Relaxed structures: P4/nmm SrHBr(001) on Ia-3 Gd2O3(110)

9 cells of SrHBr(001) on 2 of Gd2O3(110), with [120] along [1-1-1]; the film is strained by +3.8% and −2.1% in the plane and −0.7% along its normal. The learned potential PET-MAD placed the film on the substrate, for up to three pairs of terminations. DFT then relaxed up to 6 Å on each side of the interface, with the rest of the substrate held and the rest of the film rigid, and the same atoms of each slab alone.

The interface (54 Br, 80 Gd, 54 H, 120 O and 54 Sr atoms), relaxed in r2SCAN+rVV10:
362
Lattice="9.281 0 0 3.0936 17.5004 0 0 0 53.76" pbc="T T F"
O 5.227 0.868 7.149
O 2.133 9.618 7.149
Gd 1.771 5.185 7.22
O 5.501 8.121 7.188
Gd 7.958 13.935 7.22
O 11.689 16.871 7.188
O 3.972 5.198 7.267
O 10.16 13.948 7.267
Gd 4.447 2.975 7.415
O 8.865 5.6 7.379
Gd 7.497 7.336 7.419
Gd 10.635 11.725 7.415
O 5.771 14.35 7.379
Gd 4.403 16.086 7.419
O 2.098 3.131 7.492
O 8.285 11.882 7.492
Gd 7.387 1.198 7.571
O 6.569 3.303 7.555
Gd 4.294 9.949 7.571
O 3.475 12.053 7.555
O 8.517 8.646 8.747
O 5.423 17.396 8.747
Gd 4.451 6.703 8.768
Gd 10.639 15.453 8.768
O 2.084 6.516 8.889
O 8.271 15.266 8.889
O 8.79 2.303 9.04
Gd 7.774 4.33 9.005
O 5.696 11.053 9.04
Gd 4.681 13.081 9.005
Gd 10.799 8.736 9.069
Gd 7.705 17.487 9.069
O 6.686 6.398 9.176
O 3.593 15.149 9.176
Gd 1.705 2.024 9.349
Gd 7.893 10.774 9.349
O 6.862 0.111 9.414
O 4.056 2.179 9.416
O 3.769 8.861 9.414
O 10.243 10.929 9.416
O 6.68 3.291 10.812
O 4.108 5.671 10.789
Gd 7.948 7.495 10.771
O 3.587 12.041 10.812
O 10.296 14.421 10.789
Gd 4.854 16.245 10.771
O 8.806 5.331 10.9
O 5.712 14.081 10.9
Gd 7.919 1.392 10.977
O 2.074 3.515 11.048
Gd 1.743 5.739 10.986
Gd 4.826 10.142 10.977
O 8.261 12.266 11.048
Gd 7.931 14.49 10.986
O 0.865 0.794 11.149
O 10.114 7.917 11.134
O 7.052 9.545 11.149
O 7.021 16.668 11.134
Gd 4.456 3.442 11.208
Gd 10.643 12.193 11.208
O 3.95 8.743 12.498
O 10.137 17.493 12.498
Gd 7.54 4.512 12.579
O 6.926 6.802 12.592
Gd 4.447 13.262 12.579
O 3.833 15.552 12.592
O 3.833 1.873 12.723
O 10.02 10.623 12.723
Gd 1.547 2.188 12.817
Gd 4.641 6.563 12.817
Gd 7.734 10.938 12.817
Gd 10.828 15.313 12.817
O 8.542 2.502 12.911
O 5.448 11.252 12.911
O 2.355 6.324 13.042
O 8.542 15.074 13.042
O 5.331 4.383 13.136
Gd 1.741 8.613 13.055
O 11.519 13.133 13.136
Gd 7.928 17.363 13.055
Gd 7.928 0.957 14.474
O 2.238 3.554 14.545
Gd 4.835 9.707 14.474
O 8.425 12.304 14.545
O 1.01 0.875 14.64
O 8.425 5.189 14.558
O 7.197 9.626 14.64
O 5.331 13.939 14.558
Gd 4.447 3.007 14.711
Gd 7.54 7.382 14.711
Gd 10.634 11.757 14.711
Gd 4.447 16.132 14.711
O 9.77 7.807 14.783
O 6.676 16.557 14.783
O 5.699 1.107 14.877
Gd 1.353 5.606 14.949
O 5.177 7.485 14.865
O 2.605 9.857 14.877
Gd 7.54 14.356 14.949
O 11.364 16.235 14.865
O 5.448 4.3 16.287
O 2.355 13.05 16.287
O 8.271 2.14 16.381
Gd 1.353 2.325 16.368
O 5.177 10.891 16.381
Gd 7.54 11.075 16.368
O 2.605 6.7 16.511
O 8.792 15.45 16.511
Gd 4.641 0 16.606
Gd 7.734 4.375 16.606
Gd 1.547 8.75 16.606
Gd 4.641 13.125 16.606
O 3.582 2.05 16.7
O 9.77 10.8 16.7
Gd 4.835 6.426 16.843
O 7.197 6.61 16.831
Gd 11.022 15.176 16.843
O 4.104 15.36 16.831
O 10.02 4.45 16.925
O 6.926 13.201 16.925
O 1.01 1.265 18.347
Gd 4.835 3.144 18.263
O 9.77 7.643 18.334
O 7.197 10.015 18.347
Gd 11.022 11.894 18.263
O 6.676 16.393 18.334
O 5.699 0.943 18.429
O 2.605 9.694 18.429
Gd 7.928 1.368 18.5
Gd 1.741 5.743 18.5
Gd 4.835 10.118 18.5
Gd 7.928 14.493 18.5
O 5.177 7.875 18.572
O 11.364 16.625 18.572
O 7.043 3.562 18.654
O 3.95 5.196 18.666
Gd 7.54 7.794 18.738
O 3.95 12.312 18.654
O 10.137 13.946 18.666
Gd 4.447 16.544 18.738
O 0.822 4.355 20.044
Gd 10.624 8.899 20.148
O 7.052 13.122 20.081
Gd 4.436 0.136 20.159
O 3.829 2.421 20.177
O 10.028 11.178 20.16
O 6.914 6.241 20.311
O 3.838 15.004 20.332
Gd 1.542 2.173 20.369
Gd 4.632 6.583 20.385
Gd 7.745 10.919 20.405
Gd 10.837 15.315 20.386
O 2.345 6.881 20.453
O 8.556 15.646 20.471
Gd 7.927 4.24 20.6
O 5.46 10.698 20.631
Gd 4.864 12.967 20.622
O 8.53 1.938 20.651
O 8.406 8.735 20.686
O 5.318 17.498 20.727
Gd 1.748 5.362 22.022
O 2.301 9.598 22.079
Gd 7.99 14.104 22.062
O 5.341 0.832 22.161
O 4.066 5.237 22.157
O 5.283 7.913 22.152
O 10.308 14.026 22.186
O 11.478 16.686 22.192
Gd 4.433 3.034 22.311
Gd 10.713 11.784 22.295
O 2.037 3.09 22.421
O 6.7 3.43 22.411
Gd 7.489 7.389 22.357
O 8.351 11.869 22.428
O 3.691 12.188 22.441
Gd 4.42 16.099 22.384
O 8.767 5.455 22.456
O 5.743 14.23 22.468
Gd 7.551 1.25 22.618
Gd 4.548 10.005 22.696
O 8.547 8.821 23.647
O 2.314 0.01 23.848
O 2.048 6.591 23.779
Gd 4.35 6.762 23.889
O 8.322 15.369 23.863
Gd 10.628 15.494 23.903
Gd 7.705 4.457 24.033
Gd 1.592 8.771 23.989
O 5.913 11.2 24.059
Gd 4.797 13.156 24.077
O 3.45 14.871 24.09
Gd 7.718 17.495 24.103
O 6.495 6.218 24.157
Gd 1.818 2.032 24.285
O 8.733 2.36 24.334
Gd 8.105 10.778 24.301
O 10.327 10.965 24.3
O 4.009 2.277 24.371
O 3.764 8.793 24.416
O 6.881 0.113 24.511
Sr 7.705 1.304 26.292
Br 6.119 14.003 26.909
Br 6.792 4.318 26.978
Br 2.964 6.321 27.012
Br 8.368 8.558 27.014
Br 4.764 0.366 27.147
Br 11.699 15.894 27.052
Br 1.238 2.481 27.177
Br 9.856 12.286 27.174
Br 4.505 10.382 27.259
Sr 3.957 3.447 28.346
Sr 5.591 7.436 28.338
Sr 9.425 5.421 28.434
Sr 8.952 15.082 28.44
Sr 5.168 16.983 28.422
Sr 1.788 9.362 28.452
Sr 3.457 13.151 28.49
Sr 7.235 11.274 28.559
H 3.008 1.491 29.623
H 2.045 4.446 29.638
H 4.795 5.432 29.611
H 7.486 6.434 29.596
H 0.351 0.44 29.692
H 5.638 2.567 29.708
H 8.607 3.654 29.732
H 10.248 7.368 29.67
H 3.684 8.309 29.694
H 6.434 9.279 29.738
H 10.863 14.129 29.729
H 4.346 15.077 29.692
H 7.036 16.017 29.668
H 9.778 16.883 29.727
H 9.171 10.274 29.763
H 2.589 11.252 29.765
H 5.369 12.258 29.79
H 8.065 13.213 29.767
Sr 4.939 0.568 30.934
Sr 1.061 2.438 30.934
Sr 6.646 4.357 30.992
Sr 11.705 16.171 31.006
Sr 2.864 6.334 31.066
Sr 8.325 8.3 31.093
Sr 4.521 10.263 31.082
Sr 10.012 12.245 31.115
Sr 6.223 14.196 31.152
Br 7.628 1.516 32.194
Br 3.847 3.46 32.194
Br 9.347 5.405 32.194
Br 5.566 7.349 32.194
Br 1.785 9.294 32.194
Br 7.285 11.238 32.194
Br 3.503 13.183 32.194
Br 9.003 15.127 32.194
Br 5.222 17.072 32.194
Br 4.882 0.543 34.376
Br 1.101 2.488 34.376
Br 6.601 4.433 34.376
Br 2.82 6.377 34.376
Br 8.32 8.322 34.376
Br 4.538 10.266 34.376
Br 10.038 12.21 34.376
Br 6.257 14.155 34.376
Br 11.757 16.099 34.376
Sr 7.632 1.515 35.533
Sr 3.851 3.459 35.533
Sr 9.351 5.404 35.533
Sr 5.569 7.348 35.533
Sr 1.788 9.293 35.533
Sr 7.288 11.237 35.533
Sr 3.507 13.182 35.533
Sr 9.007 15.126 35.533
Sr 5.226 17.071 35.533
H 0.243 0.539 36.882
H 2.987 1.517 36.883
H 5.742 2.484 36.882
H 8.486 3.462 36.883
H 1.961 4.428 36.882
H 4.705 5.406 36.883
H 7.461 6.373 36.882
H 10.205 7.351 36.883
H 3.68 8.317 36.882
H 6.424 9.295 36.883
H 9.18 10.262 36.882
H 2.643 11.24 36.883
H 5.399 12.206 36.882
H 8.143 13.184 36.883
H 10.899 14.151 36.882
H 4.362 15.129 36.883
H 7.117 16.095 36.882
H 9.861 17.073 36.883
Sr 4.878 0.543 38.232
Sr 1.097 2.488 38.232
Sr 6.597 4.432 38.232
Sr 2.816 6.377 38.232
Sr 8.316 8.321 38.232
Sr 4.535 10.265 38.232
Sr 10.034 12.21 38.232
Sr 6.253 14.154 38.232
Sr 11.753 16.099 38.232
Br 7.628 1.516 39.389
Br 3.847 3.46 39.389
Br 9.347 5.405 39.389
Br 5.566 7.349 39.389
Br 1.785 9.294 39.389
Br 7.285 11.238 39.389
Br 3.503 13.183 39.389
Br 9.003 15.127 39.389
Br 5.222 17.072 39.389
Br 4.882 0.543 41.571
Br 1.101 2.488 41.571
Br 6.601 4.433 41.571
Br 2.82 6.377 41.571
Br 8.32 8.322 41.571
Br 4.538 10.266 41.571
Br 10.038 12.21 41.571
Br 6.257 14.155 41.571
Br 11.757 16.099 41.571
Sr 7.627 1.519 42.741
Sr 3.846 3.463 42.741
Sr 9.346 5.408 42.741
Sr 5.565 7.353 42.741
Sr 1.784 9.297 42.741
Sr 7.283 11.242 42.741
Sr 3.502 13.186 42.741
Sr 9.002 15.13 42.741
Sr 5.221 17.075 42.741
H 0.237 0.542 44.076
H 2.993 1.522 44.076
H 5.737 2.486 44.076
H 8.492 3.467 44.076
H 1.956 4.431 44.076
H 4.711 5.411 44.076
H 7.455 6.375 44.076
H 10.211 7.356 44.076
H 3.674 8.32 44.076
H 6.43 9.3 44.076
H 9.174 10.264 44.076
H 2.649 11.245 44.076
H 5.393 12.209 44.076
H 8.149 13.189 44.076
H 10.893 14.153 44.076
H 4.367 15.134 44.076
H 7.112 16.098 44.076
H 9.867 17.078 44.076
Sr 4.883 0.547 45.395
Sr 1.102 2.491 45.395
Sr 6.601 4.436 45.395
Sr 2.82 6.38 45.395
Sr 8.32 8.325 45.395
Sr 4.539 10.269 45.395
Sr 10.039 12.214 45.395
Sr 6.258 14.158 45.395
Sr 11.758 16.102 45.395
Br 7.633 1.522 46.667
Br 3.851 3.466 46.667
Br 9.351 5.411 46.667
Br 5.57 7.355 46.667
Br 1.789 9.3 46.667
Br 7.289 11.244 46.667
Br 3.508 13.189 46.667
Br 9.008 15.133 46.667
Br 5.226 17.078 46.667

The strained slab of P4/nmm SrHBr(001) alone (54 Br, 54 H and 54 Sr atoms), relaxed in r2SCAN+rVV10:
162
Lattice="9.281 0 0 3.0936 17.5004 0 0 0 33.6" pbc="T T F"
Br 4.879 0.541 7.021
Br 1.1 2.488 7.025
Br 6.6 4.433 7.026
Br 2.819 6.375 7.022
Br 8.319 8.318 7.026
Br 4.535 10.262 7.027
Br 10.033 12.214 7.023
Br 6.253 14.152 7.026
Br 11.753 16.103 7.023
Sr 7.632 1.507 8.289
Sr 3.85 3.456 8.289
Sr 9.352 5.4 8.291
Sr 5.569 7.341 8.292
Sr 1.789 9.284 8.292
Sr 7.288 11.233 8.29
Sr 3.505 13.178 8.291
Sr 9.007 15.12 8.29
Sr 5.225 17.064 8.289
H 0.241 0.537 9.608
H 2.99 1.506 9.609
H 5.742 2.482 9.607
H 8.488 3.448 9.608
H 1.96 4.429 9.609
H 4.708 5.395 9.61
H 7.46 6.371 9.61
H 10.209 7.34 9.61
H 3.678 8.314 9.61
H 6.426 9.283 9.608
H 9.179 10.259 9.608
H 2.644 11.229 9.61
H 5.397 12.203 9.609
H 8.145 13.172 9.611
H 10.896 14.151 9.609
H 4.363 15.118 9.608
H 7.115 16.093 9.609
H 9.862 17.063 9.61
Sr 4.882 0.537 10.939
Sr 1.099 2.482 10.936
Sr 6.6 4.424 10.937
Sr 2.821 6.371 10.943
Sr 8.319 8.315 10.937
Sr 4.539 10.26 10.936
Sr 10.038 12.204 10.942
Sr 6.256 14.148 10.937
Sr 11.755 16.094 10.939
Br 7.632 1.503 12.106
Br 3.851 3.448 12.106
Br 9.351 5.392 12.106
Br 5.57 7.337 12.106
Br 1.788 9.281 12.106
Br 7.288 11.226 12.106
Br 3.507 13.17 12.106
Br 9.007 15.115 12.106
Br 5.226 17.059 12.106
Br 4.886 0.531 14.288
Br 1.105 2.475 14.288
Br 6.605 4.42 14.288
Br 2.824 6.364 14.288
Br 8.323 8.309 14.288
Br 4.542 10.253 14.288
Br 10.042 12.198 14.288
Br 6.261 14.142 14.288
Br 11.761 16.087 14.288
Sr 7.636 1.502 15.445
Sr 3.855 3.447 15.445
Sr 9.354 5.391 15.445
Sr 5.573 7.336 15.445
Sr 1.792 9.28 15.445
Sr 7.292 11.225 15.445
Sr 3.511 13.169 15.445
Sr 9.011 15.114 15.445
Sr 5.229 17.058 15.445
H 0.246 0.527 16.794
H 2.99 1.504 16.796
H 5.746 2.471 16.794
H 8.49 3.449 16.796
H 1.965 4.416 16.794
H 4.709 5.393 16.796
H 7.465 6.36 16.794
H 10.209 7.338 16.796
H 3.684 8.305 16.794
H 6.428 9.282 16.796
H 9.184 10.249 16.794
H 2.647 11.227 16.796
H 5.402 12.194 16.794
H 8.146 13.171 16.796
H 10.902 14.138 16.794
H 4.365 15.116 16.796
H 7.121 16.083 16.794
H 9.865 17.06 16.796
Sr 4.882 0.53 18.144
Sr 1.101 2.475 18.144
Sr 6.601 4.419 18.144
Sr 2.82 6.364 18.144
Sr 8.32 8.308 18.144
Sr 4.538 10.253 18.144
Sr 10.038 12.197 18.144
Sr 6.257 14.142 18.144
Sr 11.757 16.086 18.144
Br 7.632 1.503 19.301
Br 3.851 3.448 19.301
Br 9.351 5.392 19.301
Br 5.57 7.337 19.301
Br 1.788 9.281 19.301
Br 7.288 11.226 19.301
Br 3.507 13.17 19.301
Br 9.007 15.115 19.301
Br 5.226 17.059 19.301
Br 4.886 0.531 21.483
Br 1.105 2.475 21.483
Br 6.605 4.42 21.483
Br 2.824 6.364 21.483
Br 8.323 8.309 21.483
Br 4.542 10.253 21.483
Br 10.042 12.198 21.483
Br 6.261 14.142 21.483
Br 11.761 16.087 21.483
Sr 7.631 1.506 22.653
Sr 3.85 3.451 22.653
Sr 9.35 5.395 22.653
Sr 5.568 7.34 22.653
Sr 1.787 9.284 22.653
Sr 7.287 11.229 22.653
Sr 3.506 13.173 22.653
Sr 9.006 15.118 22.653
Sr 5.225 17.062 22.653
H 0.241 0.529 23.988
H 2.996 1.51 23.988
H 5.741 2.474 23.988
H 8.496 3.454 23.988
H 1.96 4.418 23.988
H 4.715 5.399 23.988
H 7.459 6.363 23.988
H 10.215 7.343 23.988
H 3.678 8.307 23.988
H 6.434 9.287 23.988
H 9.178 10.252 23.988
H 2.653 11.232 23.988
H 5.397 12.196 23.988
H 8.152 13.177 23.988
H 10.897 14.14 23.988
H 4.371 15.121 23.988
H 7.116 16.085 23.988
H 9.871 17.065 23.988
Sr 4.887 0.534 25.307
Sr 1.105 2.478 25.307
Sr 6.605 4.423 25.307
Sr 2.824 6.367 25.307
Sr 8.324 8.312 25.307
Sr 4.543 10.256 25.307
Sr 10.043 12.201 25.307
Sr 6.262 14.145 25.307
Sr 11.761 16.09 25.307
Br 7.636 1.509 26.579
Br 3.855 3.454 26.579
Br 9.355 5.398 26.579
Br 5.574 7.343 26.579
Br 1.793 9.287 26.579
Br 7.293 11.232 26.579
Br 3.511 13.176 26.579
Br 9.011 15.121 26.579
Br 5.23 17.065 26.579

The interface (54 Br, 80 Gd, 54 H, 120 O and 54 Sr atoms), relaxed in r2SCAN+rVV10:
362
Lattice="9.281 0 0 3.0936 17.5004 0 0 0 53.76" pbc="T T F"
O 0.875 4.303 7.211
O 7.063 13.053 7.211
O 3.855 2.333 7.277
O 10.042 11.083 7.277
Gd 4.344 0.209 7.41
O 6.716 5.975 7.442
Gd 10.531 8.959 7.41
O 3.622 14.725 7.442
O 2.48 7.079 7.491
O 8.668 15.829 7.491
Gd 1.564 2.264 7.585
Gd 4.66 6.597 7.6
Gd 7.751 11.014 7.585
Gd 10.847 15.347 7.6
Gd 8.044 4.229 7.747
Gd 4.95 12.979 7.747
O 2.286 0.023 7.812
O 8.636 2.017 7.782
O 8.473 8.773 7.812
O 5.543 10.767 7.782
Gd 1.751 5.41 8.904
Gd 7.938 14.16 8.904
O 5.312 7.934 9.118
O 11.499 16.684 9.118
O 5.322 0.85 9.193
O 4.087 5.288 9.182
Gd 7.532 7.345 9.195
O 2.228 9.601 9.193
O 10.274 14.038 9.182
Gd 4.438 16.096 9.195
Gd 4.469 3.035 9.286
Gd 10.656 11.785 9.286
O 6.683 3.417 9.416
O 8.815 5.474 9.43
O 3.59 12.168 9.416
O 5.721 14.224 9.43
Gd 7.563 1.28 9.517
O 2.132 3.162 9.486
Gd 4.469 10.03 9.517
O 8.32 11.912 9.486
O 8.542 8.64 10.829
O 5.448 17.39 10.829
O 2.097 6.539 10.909
O 8.285 15.289 10.909
Gd 4.433 6.729 10.955
Gd 10.62 15.48 10.955
O 8.81 2.337 11.087
O 5.716 11.087 11.087
Gd 4.632 0 11.18
Gd 7.743 4.38 11.168
O 6.663 6.421 11.228
Gd 10.819 8.751 11.18
Gd 4.649 13.13 11.168
O 3.569 15.171 11.228
Gd 1.75 2.035 11.394
O 4.095 2.215 11.403
Gd 7.938 10.786 11.394
O 10.282 10.966 11.403
O 6.93 0.077 11.486
O 3.837 8.827 11.486
O 6.676 3.268 12.84
Gd 7.928 7.519 12.768
O 3.582 12.018 12.84
Gd 4.835 16.269 12.768
O 8.792 5.319 12.934
O 4.104 5.64 12.853
O 5.699 14.069 12.934
O 10.291 14.39 12.853
Gd 7.928 1.368 13.006
Gd 1.741 5.743 13.006
Gd 4.835 10.118 13.006
Gd 7.928 14.493 13.006
O 2.083 3.5 13.078
O 8.271 12.25 13.078
O 0.856 0.821 13.172
Gd 4.447 3.418 13.243
O 10.137 7.937 13.159
O 7.043 9.571 13.172
Gd 10.634 12.169 13.243
O 7.043 16.687 13.159
O 3.95 8.743 14.581
O 10.137 17.493 14.581
Gd 7.54 4.512 14.663
O 6.926 6.802 14.675
Gd 4.447 13.262 14.663
O 3.833 15.552 14.675
O 3.833 1.873 14.806
O 10.02 10.623 14.806
Gd 1.547 2.188 14.9
Gd 4.641 6.563 14.9
Gd 7.734 10.938 14.9
Gd 10.828 15.313 14.9
O 8.542 2.502 14.995
O 5.448 11.252 14.995
O 2.355 6.324 15.125
Gd 1.741 8.613 15.138
O 8.542 15.074 15.125
Gd 7.928 17.363 15.138
O 5.331 4.383 15.22
O 11.519 13.133 15.22
Gd 7.928 0.957 16.557
O 2.238 3.554 16.629
O 8.425 5.189 16.642
Gd 4.835 9.707 16.557
O 8.425 12.304 16.629
O 5.331 13.939 16.642
O 1.01 0.875 16.723
O 7.197 9.626 16.723
Gd 4.447 3.007 16.795
Gd 7.54 7.382 16.795
Gd 10.634 11.757 16.795
Gd 4.447 16.132 16.795
O 5.177 7.485 16.948
O 9.77 7.807 16.866
O 11.364 16.235 16.948
O 6.676 16.557 16.866
O 5.699 1.107 16.961
Gd 1.353 5.606 17.032
O 2.605 9.857 16.961
Gd 7.54 14.356 17.032
O 5.448 4.3 18.37
O 2.355 13.05 18.37
O 8.271 2.14 18.464
Gd 1.353 2.325 18.452
O 5.177 10.891 18.464
Gd 7.54 11.075 18.452
O 2.605 6.7 18.595
O 8.792 15.45 18.595
Gd 4.641 0 18.689
Gd 7.734 4.375 18.689
Gd 1.547 8.75 18.689
Gd 4.641 13.125 18.689
O 3.582 2.05 18.784
O 9.77 10.8 18.784
Gd 4.835 6.426 18.927
O 7.197 6.61 18.914
Gd 11.022 15.176 18.927
O 4.104 15.36 18.914
O 10.02 4.45 19.009
O 6.926 13.201 19.009
Gd 11.047 11.914 20.33
Gd 4.835 3.155 20.352
O 9.738 7.609 20.376
O 7.188 9.977 20.395
O 6.67 16.398 20.42
O 5.7 0.949 20.53
O 1.034 1.299 20.494
O 2.612 9.687 20.486
Gd 7.928 1.381 20.572
Gd 1.742 5.717 20.573
O 5.165 7.879 20.626
Gd 4.827 10.123 20.562
Gd 7.962 14.498 20.571
O 11.39 16.643 20.644
O 3.933 5.194 20.72
O 10.168 13.966 20.743
O 7.057 3.584 20.753
Gd 7.497 7.783 20.776
O 3.977 12.341 20.758
Gd 4.434 16.549 20.804
O 7.111 13.085 22.149
O 3.774 2.404 22.246
Gd 10.603 8.846 22.172
O 9.992 11.124 22.151
Gd 4.457 0.102 22.26
O 0.917 4.31 22.264
O 6.875 6.255 22.389
O 3.873 15.029 22.425
Gd 4.553 6.582 22.526
O 2.277 6.848 22.54
Gd 7.716 10.905 22.463
O 8.567 15.621 22.545
Gd 1.526 2.139 22.578
Gd 10.836 15.324 22.579
O 8.527 1.942 22.698
O 5.436 10.686 22.683
Gd 7.9 4.25 22.809
O 8.398 8.715 22.81
Gd 4.85 12.991 22.812
O 5.343 17.486 22.864
O 3.958 5.116 24.028
O 2.258 9.538 24.046
Gd 8 13.935 24.014
Gd 1.712 5.288 24.09
O 5.324 7.987 24.128
O 10.273 13.836 24.065
O 5.336 0.818 24.201
Gd 7.45 7.369 24.188
Gd 10.604 11.693 24.186
O 11.673 16.759 24.22
Gd 4.452 3.02 24.268
O 6.651 3.298 24.314
O 3.573 12.049 24.324
Gd 4.508 16.084 24.265
Gd 7.426 1.167 24.413
Gd 4.287 9.939 24.411
O 8.341 11.751 24.398
O 5.876 14.399 24.426
O 8.767 5.647 24.484
O 2.117 3.084 24.873
Br 6.031 17.493 26.808
Br 8.443 1.987 27.041
Br 1.262 6.264 27.04
Br 6.716 8.165 27.098
Br 9.839 15.799 27.083
Br 4.903 4.059 27.163
Br 2.904 10.055 27.223
Br 4.387 13.903 27.248
Sr 2.017 3.016 27.32
Br 8.309 11.955 27.413
Sr 7.678 5.101 28.085
Sr 5.775 1.116 28.338
Sr 3.904 7.072 28.329
Sr 7.181 14.832 28.403
Sr 3.379 16.707 28.39
Sr 9.384 9.053 28.451
Sr 5.56 11.025 28.545
Sr 11.022 12.967 28.486
H 9.495 4.114 29.377
H 1.193 1.181 29.498
H 3.939 2.099 29.517
H 6.772 3.143 29.535
H 5.813 6.073 29.525
H 7.7 0.238 29.646
H 3.033 5.21 29.587
H 8.514 7.014 29.562
H 1.99 8.042 29.65
H 4.747 8.98 29.667
H 7.448 9.938 29.729
H 10.247 10.942 29.723
H 9.127 13.929 29.741
H 11.822 14.875 29.746
H 5.325 15.844 29.687
H 8.009 16.782 29.658
H 3.641 11.938 29.753
H 6.365 12.939 29.755
Sr 4.825 4.094 30.799
Sr 8.661 2.229 30.857
Sr 1.118 5.993 30.869
Sr 3.065 0.319 30.964
Sr 6.612 7.96 31.008
Sr 2.814 9.95 31.048
Sr 8.3 11.938 31.004
Sr 4.484 13.911 31.039
Sr 9.954 15.852 31.044
Br 5.88 1.227 32.121
Br 2.099 3.172 32.121
Br 7.598 5.116 32.121
Br 3.817 7.061 32.121
Br 9.317 9.005 32.121
Br 5.536 10.95 32.121
Br 11.036 12.894 32.121
Br 7.255 14.838 32.121
Br 3.474 16.783 32.121
Br 3.134 0.255 34.303
Br 8.634 2.199 34.303
Br 4.852 4.144 34.303
Br 10.352 6.088 34.303
Br 6.571 8.033 34.303
Br 2.79 9.977 34.303
Br 8.29 11.922 34.303
Br 4.509 13.866 34.303
Br 10.008 15.811 34.303
Sr 5.883 1.226 35.461
Sr 2.102 3.171 35.461
Sr 7.602 5.115 35.461
Sr 3.821 7.06 35.461
Sr 9.321 9.004 35.461
Sr 5.54 10.949 35.461
Sr 11.04 12.893 35.461
Sr 7.258 14.837 35.461
Sr 3.477 16.782 35.461
H 7.775 0.251 36.81
H 1.238 1.228 36.811
H 3.994 2.195 36.81
H 6.738 3.173 36.811
H 9.494 4.14 36.81
H 2.957 5.117 36.811
H 5.713 6.084 36.81
H 8.457 7.062 36.811
H 1.931 8.029 36.81
H 4.675 9.006 36.811
H 7.431 9.973 36.81
H 10.175 10.951 36.811
H 3.65 11.918 36.81
H 6.394 12.895 36.811
H 9.15 13.862 36.81
H 11.894 14.84 36.811
H 5.369 15.806 36.81
H 8.113 16.784 36.811
Sr 3.13 0.254 38.16
Sr 8.63 2.199 38.16
Sr 4.849 4.143 38.16
Sr 10.348 6.088 38.16
Sr 6.567 8.032 38.16
Sr 2.786 9.977 38.16
Sr 8.286 11.921 38.16
Sr 4.505 13.866 38.16
Sr 10.005 15.81 38.16
Br 5.88 1.227 39.317
Br 2.099 3.172 39.317
Br 7.598 5.116 39.317
Br 3.817 7.061 39.317
Br 9.317 9.005 39.317
Br 5.536 10.95 39.317
Br 11.036 12.894 39.317
Br 7.255 14.838 39.317
Br 3.474 16.783 39.317
Br 3.134 0.255 41.499
Br 8.634 2.199 41.499
Br 4.852 4.144 41.499
Br 10.352 6.088 41.499
Br 6.571 8.033 41.499
Br 2.79 9.977 41.499
Br 8.29 11.922 41.499
Br 4.509 13.866 41.499
Br 10.008 15.811 41.499
Sr 5.879 1.23 42.668
Sr 2.097 3.175 42.668
Sr 7.597 5.119 42.668
Sr 3.816 7.064 42.668
Sr 9.316 9.008 42.668
Sr 5.535 10.953 42.668
Sr 11.035 12.897 42.668
Sr 7.253 14.842 42.668
Sr 3.472 16.786 42.668
H 7.77 0.253 44.003
H 1.244 1.234 44.004
H 3.988 2.197 44.003
H 6.744 3.178 44.004
H 9.488 4.142 44.003
H 2.963 5.123 44.004
H 5.707 6.087 44.003
H 8.463 7.067 44.004
H 1.926 8.031 44.003
H 4.681 9.011 44.004
H 7.426 9.975 44.003
H 10.181 10.956 44.004
H 3.645 11.92 44.003
H 6.4 12.9 44.004
H 9.144 13.864 44.003
H 11.9 14.845 44.004
H 5.363 15.809 44.003
H 8.119 16.789 44.004
Sr 3.134 0.258 45.323
Sr 8.634 2.202 45.323
Sr 4.853 4.147 45.323
Sr 10.353 6.091 45.323
Sr 6.572 8.036 45.323
Sr 2.791 9.98 45.323
Sr 8.29 11.925 45.323
Sr 4.509 13.869 45.323
Sr 10.009 15.814 45.323
Br 5.884 1.233 46.594
Br 2.103 3.178 46.594
Br 7.603 5.122 46.594
Br 3.822 7.067 46.594
Br 9.321 9.011 46.594
Br 5.54 10.956 46.594
Br 11.04 12.9 46.594
Br 7.259 14.845 46.594
Br 3.478 16.789 46.594
